LuZn2SbSO5 (P1)

This crystal was modelled from ScZn2SbO6 (R3; itself a constructed crystal) by replacing 16.7% of the O by S in an ordered pattern, then replacing Sc by Lu.

Method
Structure relaxed by r2SCAN in our DFT code. Also run on that structure: the hybrid HSE06 (VASP). Relaxed separately: PBEsol (our DFT code).

Computing times, on virtual CPUs of a shared AMD EPYC server
Method | k-points | One run
r2SCAN (our DFT code) | 6×6×6 | 2.5 min on 1 CPU
PBEsol (our DFT code) | 6×6×6 | 1.7 min on 1 CPU
r2SCAN+D3(BJ) (our DFT code) | 6×6×6 | 96 s on 1 CPU
HLE17 (VASP) | 6×6×6 | not given
PBE0 (VASP) | 3×3×3 | not given
HSE06 (VASP) | 3×3×3 | not given
One run is the wall time to compute the 10-atom cell from scratch, at fixed geometry with those k-points, plus any analysis of its bands, orbitals and charges, which differs between methods.

Spin-orbit coupling is left out of the properties listed below, though the crystal holds Sb. The formation energy's elemental references include the S8 molecule.

Structure
{"space_group": "P1 (No. 1)", "abc_angstrom": [5.341, 5.52, 5.69], "angles": [114.99, 91.06, 117.39], "sites": [["S", "1a", 0.8805, 0.0999, 0.6253], ["O", "1a", 0.1771, 0.7605, 0.6822], ["O", "1a", 0.5362, 0.4639, 0.6373], ["O", "1a", 0.1268, 0.7773, 0.1664], ["O", "1a", 0.6822, 0.0257, 0.0972], ["O", "1a", 0.3962, 0.4278, 0.1017], ["Lu", "1a", 0.7749, 0.5015, 0.3284], ["Zn", "1a", 0.0303, 0.0069, 0.9934], ["Zn", "1a", 0.4287, 0.0397, 0.5511], ["Sb", "1a", 0.325, 0.6129, 0.8909]]}

Properties
Method | Band gap (eV) | Formation energy (eV/atom) | Volume per atom (Å³) | Mean static permittivity
r2SCAN | 1.94 | −1.929 | 13.02 | 17.0
HSE06 | 2.75 | n/a | n/a | n/a
PBEsol | 1.27 | −1.767 | 12.95 | n/a

In r2SCAN the gap is direct; the valence edge is mainly S p and O p. PBE0 typically makes a semiconductor's gap 0.5 eV too wide. The hybrid PBE0 in the program VASP disagrees on the band gap, giving 3.45 eV.

Stability
At 0 K, r2SCAN finds no imaginary vibration at the zone centre.